Relaxed structures: P42/nmc ZrO2(001) on P-4m2 InGaAs2(001) [zincblende (100)]

5 cells of ZrO2(001) on 4 of InGaAs2(001), with [120] along [010]; the film is strained by +2.7% and +2.7% in the plane and −0.9% along its normal. The learned potential PET-MAD placed the film on the substrate, for up to three pairs of terminations. DFT then relaxed up to 6 Å on each side of the interface, with the rest of the substrate held and the rest of the film rigid, and the same atoms of each slab alone.

The interface (32 As, 16 Ga, 16 In, 70 O and 35 Zr atoms), relaxed in r2SCAN+rVV10:
169
Lattice="0 8.2574 0 -8.2574 0 0 0 0 53.76" pbc="T T F"
Ga -6.193 2.06 6.544
Ga -2.064 6.188 6.544
As -2.068 0.227 6.575
As -2.066 3.893 6.576
As -6.197 4.356 6.575
As -6.195 8.022 6.576
In -4.131 4.124 8.264
In -0.003 4.122 8.267
In -4.131 8.251 8.267
In -0.003 8.253 8.264
As -4.124 2.06 9.885
As -0.003 2.058 9.884
As -8.253 6.189 9.885
As -4.132 6.186 9.884
Ga -6.193 2.064 11.238
Ga -2.064 2.064 11.238
Ga -6.193 6.193 11.238
Ga -2.064 6.193 11.238
As -6.193 0 12.601
As -2.064 0 12.601
As -6.193 4.129 12.601
As -2.064 4.129 12.601
In -4.129 0 14.202
In 0 0 14.202
In -4.129 4.129 14.202
In 0 4.129 14.202
As -4.129 2.064 15.804
As 0 2.064 15.804
As -4.129 6.193 15.804
As 0 6.193 15.804
Ga -6.193 2.064 17.167
Ga -2.064 2.064 17.167
Ga -6.193 6.193 17.167
Ga -2.064 6.193 17.167
As -6.193 0 18.53
As -2.064 0 18.53
As -6.193 4.129 18.53
As -2.064 4.129 18.53
In -4.129 0 20.131
In 0 0 20.131
In -4.129 4.129 20.131
In 0 4.129 20.131
As -4.129 2.064 21.733
As 0 2.064 21.733
As -4.129 6.193 21.733
As 0 6.193 21.733
Ga -6.193 2.064 23.096
Ga -2.064 2.064 23.096
Ga -6.193 6.193 23.096
Ga -2.064 6.193 23.096
As -6.305 4.141 24.425
As -2.038 4.116 24.423
As -2.013 0.014 24.522
As -6.206 8.25 24.49
In -4.192 4.015 25.887
In -0.049 4.331 26.135
In -4.122 8.111 26.093
In -8.213 0.126 26.222
As -3.37 5.942 27.515
As -4.913 2.002 27.578
As -0.278 2.293 27.81
As -7.887 6.293 27.824
Ga -2.634 2.349 28.005
Ga -5.595 5.893 28.385
O -6.056 4.441 29.716
O -4.931 7.174 29.752
O -7.894 0.486 29.89
O -2.78 2.541 29.911
O -1.511 5.492 29.972
Zr -3.089 6.529 30.538
Zr -4.659 3.291 30.6
Zr -8.023 4.983 30.629
Zr -1.124 1.585 30.709
Zr -6.312 8.193 30.811
O -2.089 8.112 31.365
O -5.247 1.555 31.502
O -0.129 3.162 31.535
O -3.656 4.823 31.515
O -6.97 6.443 31.639
O -5.765 3.842 32.412
O -4.237 7.17 32.385
O -7.499 0.581 32.52
O -2.331 2.132 32.466
O -0.83 5.46 32.494
Zr -3.07 0.386 33.307
Zr -6.343 2.119 33.37
Zr -1.379 3.699 33.388
Zr -4.698 5.376 33.354
Zr -8.01 6.977 33.435
O -4.725 1.24 34.281
O -8.013 2.914 34.349
O -3.072 4.545 34.298
O -6.373 6.159 34.347
O -1.47 7.841 34.281
O -3.897 6.984 34.945
O -7.211 0.343 34.995
O -2.229 2.067 34.987
O -5.544 3.668 34.955
O -0.574 5.38 34.989
Zr -0.601 1.188 35.946
Zr -3.904 2.84 35.946
Zr -7.207 4.491 35.946
Zr -2.253 6.142 35.946
Zr -5.556 7.794 35.946
O -4.727 1.187 36.956
O -8.03 2.838 36.956
O -3.075 4.489 36.956
O -6.378 6.141 36.956
O -1.424 7.793 36.956
O -7.205 0.36 37.515
O -2.25 2.011 37.515
O -5.553 3.663 37.515
O -0.599 5.314 37.515
O -3.902 6.965 37.515
Zr -3.076 0.362 38.525
Zr -6.379 2.013 38.525
Zr -1.425 3.665 38.525
Zr -4.728 5.316 38.525
Zr -8.031 6.968 38.525
O -4.729 1.186 39.535
O -8.031 2.838 39.535
O -3.077 4.489 39.535
O -6.38 6.141 39.535
O -1.425 7.792 39.535
O -7.205 0.362 40.094
O -2.25 2.014 40.094
O -5.553 3.665 40.094
O -0.599 5.317 40.094
O -3.901 6.968 40.094
Zr -0.601 1.188 41.103
Zr -3.904 2.84 41.103
Zr -7.207 4.491 41.103
Zr -2.253 6.142 41.103
Zr -5.556 7.794 41.103
O -4.723 1.184 42.072
O -8.026 2.835 42.072
O -3.071 4.487 42.072
O -6.374 6.138 42.072
O -1.42 7.79 42.072
O -7.202 0.357 42.732
O -2.248 2.008 42.732
O -5.551 3.66 42.732
O -0.596 5.311 42.732
O -3.899 6.963 42.732
Zr -3.08 0.364 43.699
Zr -6.383 2.015 43.699
Zr -1.429 3.667 43.699
Zr -4.731 5.319 43.699
Zr -8.034 6.97 43.699
O -4.743 1.164 44.627
O -8.046 2.815 44.627
O -3.091 4.467 44.627
O -6.394 6.118 44.627
O -1.44 7.77 44.627
O -7.226 0.325 45.423
O -2.272 1.976 45.423
O -5.575 3.628 45.423
O -0.62 5.279 45.423
O -3.923 6.931 45.423
Zr -0.62 1.154 46.307
Zr -3.923 2.805 46.307
Zr -7.226 4.457 46.307
Zr -2.271 6.108 46.307
Zr -5.574 7.76 46.307
O -4.751 1.155 47.212
O -8.054 2.806 47.212
O -3.1 4.458 47.212
O -6.403 6.109 47.212
O -1.448 7.761 47.212

The strained slab of P42/nmc ZrO2(001) alone (70 O and 35 Zr atoms), relaxed in r2SCAN+rVV10:
105
Lattice="0 8.2574 0 -8.2574 0 0 0 0 30.72" pbc="T T F"
O -7.782 1.262 6.613
O -2.827 2.913 6.613
O -6.13 4.564 6.613
O -1.176 6.216 6.613
O -4.479 7.867 6.613
Zr -6.196 0.467 7.468
Zr -1.241 2.119 7.469
Zr -4.544 3.77 7.469
Zr -7.847 5.422 7.469
Zr -2.893 7.073 7.469
O -1.819 0.342 8.305
O -5.122 1.993 8.305
O -0.167 3.645 8.305
O -3.47 5.296 8.306
O -6.773 6.948 8.305
O -7.224 0.973 9.323
O -2.269 2.624 9.324
O -5.572 4.275 9.324
O -0.617 5.927 9.324
O -3.92 7.578 9.324
Zr -2.815 0.863 10.206
Zr -6.118 2.515 10.206
Zr -1.164 4.167 10.206
Zr -4.467 5.818 10.206
Zr -7.769 7.47 10.206
O -4.569 1.546 11.122
O -7.872 3.197 11.122
O -2.917 4.848 11.122
O -6.22 6.5 11.122
O -1.266 8.152 11.122
O -7.123 0.528 11.898
O -2.169 2.179 11.898
O -5.471 3.831 11.898
O -0.516 5.483 11.898
O -3.82 7.134 11.898
Zr -0.622 1.142 12.855
Zr -3.925 2.793 12.855
Zr -7.228 4.445 12.855
Zr -2.274 6.096 12.855
Zr -5.577 7.747 12.855
O -4.748 1.14 13.865
O -8.051 2.792 13.865
O -3.097 4.443 13.865
O -6.4 6.095 13.865
O -1.445 7.746 13.865
O -7.226 0.313 14.424
O -2.271 1.965 14.424
O -5.574 3.616 14.424
O -0.62 5.268 14.424
O -3.923 6.919 14.424
Zr -3.098 0.315 15.434
Zr -6.401 1.967 15.434
Zr -1.446 3.618 15.434
Zr -4.749 5.27 15.434
Zr -8.052 6.921 15.434
O -4.75 1.14 16.445
O -8.053 2.791 16.445
O -3.098 4.443 16.445
O -6.401 6.094 16.445
O -1.447 7.746 16.445
O -7.226 0.316 17.003
O -2.271 1.967 17.003
O -5.574 3.619 17.003
O -0.62 5.27 17.003
O -3.923 6.922 17.003
Zr -0.622 1.142 18.012
Zr -3.925 2.793 18.012
Zr -7.228 4.445 18.012
Zr -2.274 6.096 18.012
Zr -5.577 7.747 18.012
O -4.744 1.137 18.982
O -8.047 2.789 18.982
O -3.092 4.44 18.982
O -6.395 6.092 18.982
O -1.441 7.743 18.982
O -7.223 0.31 19.641
O -2.269 1.962 19.641
O -5.572 3.613 19.641
O -0.617 5.265 19.641
O -3.92 6.916 19.641
Zr -3.101 0.318 20.608
Zr -6.404 1.969 20.608
Zr -1.45 3.621 20.608
Zr -4.753 5.272 20.608
Zr -8.056 6.923 20.608
O -4.764 1.118 21.537
O -8.067 2.769 21.537
O -3.112 4.42 21.537
O -6.415 6.072 21.537
O -1.461 7.723 21.537
O -7.247 0.279 22.333
O -2.293 1.93 22.333
O -5.596 3.582 22.333
O -0.641 5.233 22.333
O -3.944 6.885 22.333
Zr -0.641 1.107 23.217
Zr -3.944 2.759 23.217
Zr -7.247 4.41 23.217
Zr -2.292 6.062 23.217
Zr -5.595 7.713 23.217
O -4.772 1.108 24.121
O -8.075 2.76 24.121
O -3.121 4.411 24.121
O -6.424 6.063 24.121
O -1.47 7.714 24.121

The interface (32 As, 16 Ga, 16 In, 70 O and 35 Zr atoms), relaxed in r2SCAN+rVV10:
169
Lattice="0 8.2574 0 -8.2574 0 0 0 0 56" pbc="T T F"
In 0 0.005 7.563
In -4.129 4.133 7.563
As -4.127 1.664 7.814
As 0.001 2.473 7.812
As -8.255 5.793 7.814
As -4.128 6.602 7.812
Ga -6.194 2.063 9.264
Ga -2.065 2.064 9.263
Ga -6.193 6.193 9.263
Ga -2.065 6.191 9.264
As -6.18 4.128 10.659
As -2.076 4.127 10.661
As -6.205 8.255 10.661
As -2.051 8.256 10.659
In -4.129 0 12.258
In 0 0 12.258
In -4.129 4.129 12.258
In 0 4.129 12.258
As -4.129 2.064 13.86
As 0 2.064 13.86
As -4.129 6.193 13.86
As 0 6.193 13.86
Ga -6.193 2.064 15.222
Ga -2.064 2.064 15.222
Ga -6.193 6.193 15.222
Ga -2.064 6.193 15.222
As -6.193 0 16.585
As -2.064 0 16.585
As -6.193 4.129 16.585
As -2.064 4.129 16.585
In -4.129 0 18.187
In 0 0 18.187
In -4.129 4.129 18.187
In 0 4.129 18.187
As -4.129 2.064 19.789
As 0 2.064 19.789
As -4.129 6.193 19.789
As 0 6.193 19.789
Ga -6.193 2.064 21.151
Ga -2.064 2.064 21.151
Ga -6.193 6.193 21.151
Ga -2.064 6.193 21.151
As -6.193 0 22.514
As -2.064 0 22.514
As -6.193 4.129 22.514
As -2.064 4.129 22.514
In -4.129 0 24.116
In 0 0 24.116
In -4.129 4.129 24.116
In 0 4.129 24.116
As -4.116 2.051 25.74
As -8.229 6.169 25.683
As -4.15 6.221 25.674
As -8.242 2.082 25.779
Ga -2.075 6.165 26.992
Ga -6.181 6.261 27.106
Ga -2.082 1.988 27.172
Ga -6.142 2.099 27.192
As -2.73 4.179 28.513
As -1.488 8.104 28.493
As -6.375 0.015 28.586
As -5.948 4.262 28.593
In -0.226 4.356 28.886
In -3.923 7.831 29.245
O -3.026 0.854 30.918
O -4.272 6.199 30.869
O -6.104 2.37 30.98
O -0.815 4.223 31.064
O -7.83 7.301 31.082
Zr -1.226 0.07 31.648
Zr -2.781 5.071 31.628
Zr -6.15 6.705 31.844
Zr -4.516 1.753 31.91
Zr -7.576 3.299 32
O -0.203 1.545 32.631
O -3.467 3.398 32.559
O -1.811 6.608 32.567
O -5.16 0.002 32.747
O -6.548 4.908 32.772
O -2.419 0.685 33.528
O -3.947 5.674 33.52
O -5.689 2.37 33.653
O -0.541 3.878 33.691
O -7.235 7.205 33.669
Zr -1.282 2.139 34.522
Zr -4.544 3.979 34.456
Zr -2.896 7.187 34.459
Zr -6.202 0.533 34.566
Zr -7.831 5.487 34.567
O -2.996 2.991 35.387
O -1.312 6.293 35.421
O -7.945 1.284 35.453
O -6.255 4.589 35.509
O -4.597 7.885 35.463
O -2.161 0.417 36.124
O -3.832 5.322 36.127
O -5.522 1.923 36.185
O -0.549 3.656 36.189
O -7.133 6.964 36.18
Zr -3.909 1.04 37.127
Zr -7.212 2.691 37.127
Zr -2.258 4.343 37.127
Zr -5.561 5.994 37.127
Zr -0.606 7.646 37.127
O -8.035 1.038 38.136
O -3.081 2.69 38.136
O -6.383 4.341 38.136
O -1.429 5.993 38.136
O -4.732 7.644 38.136
O -2.255 0.211 38.696
O -5.558 1.863 38.696
O -0.604 3.514 38.696
O -3.907 5.166 38.696
O -7.21 6.817 38.696
Zr -6.384 0.213 39.706
Zr -1.43 1.865 39.706
Zr -4.733 3.516 39.706
Zr -8.036 5.168 39.706
Zr -3.082 6.819 39.706
O -8.036 1.038 40.716
O -3.082 2.689 40.716
O -6.385 4.341 40.716
O -1.431 5.992 40.716
O -4.734 7.644 40.716
O -2.255 0.214 41.275
O -5.558 1.865 41.275
O -0.604 3.517 41.275
O -3.907 5.168 41.275
O -7.21 6.82 41.275
Zr -3.909 1.04 42.284
Zr -7.212 2.691 42.284
Zr -2.258 4.343 42.284
Zr -5.561 5.994 42.284
Zr -0.606 7.646 42.284
O -8.031 1.035 43.253
O -3.076 2.687 43.253
O -6.379 4.338 43.253
O -1.425 5.99 43.253
O -4.728 7.641 43.253
O -2.253 0.208 43.912
O -5.556 1.86 43.912
O -0.601 3.511 43.912
O -3.904 5.163 43.912
O -7.207 6.814 43.912
Zr -6.388 0.216 44.88
Zr -1.433 1.867 44.88
Zr -4.737 3.519 44.88
Zr -8.039 5.17 44.88
Zr -3.085 6.822 44.88
O -8.051 1.016 45.808
O -3.096 2.667 45.808
O -6.399 4.319 45.808
O -1.445 5.97 45.808
O -4.748 7.622 45.808
O -2.277 0.177 46.604
O -5.58 1.828 46.604
O -0.625 3.48 46.604
O -3.928 5.131 46.604
O -7.231 6.783 46.604
Zr -3.928 1.006 47.488
Zr -7.231 2.657 47.488
Zr -2.276 4.309 47.488
Zr -5.579 5.96 47.488
Zr -0.625 7.611 47.488
O -8.059 1.006 48.393
O -3.105 2.658 48.393
O -6.408 4.309 48.393
O -1.454 5.961 48.393
O -4.756 7.612 48.393
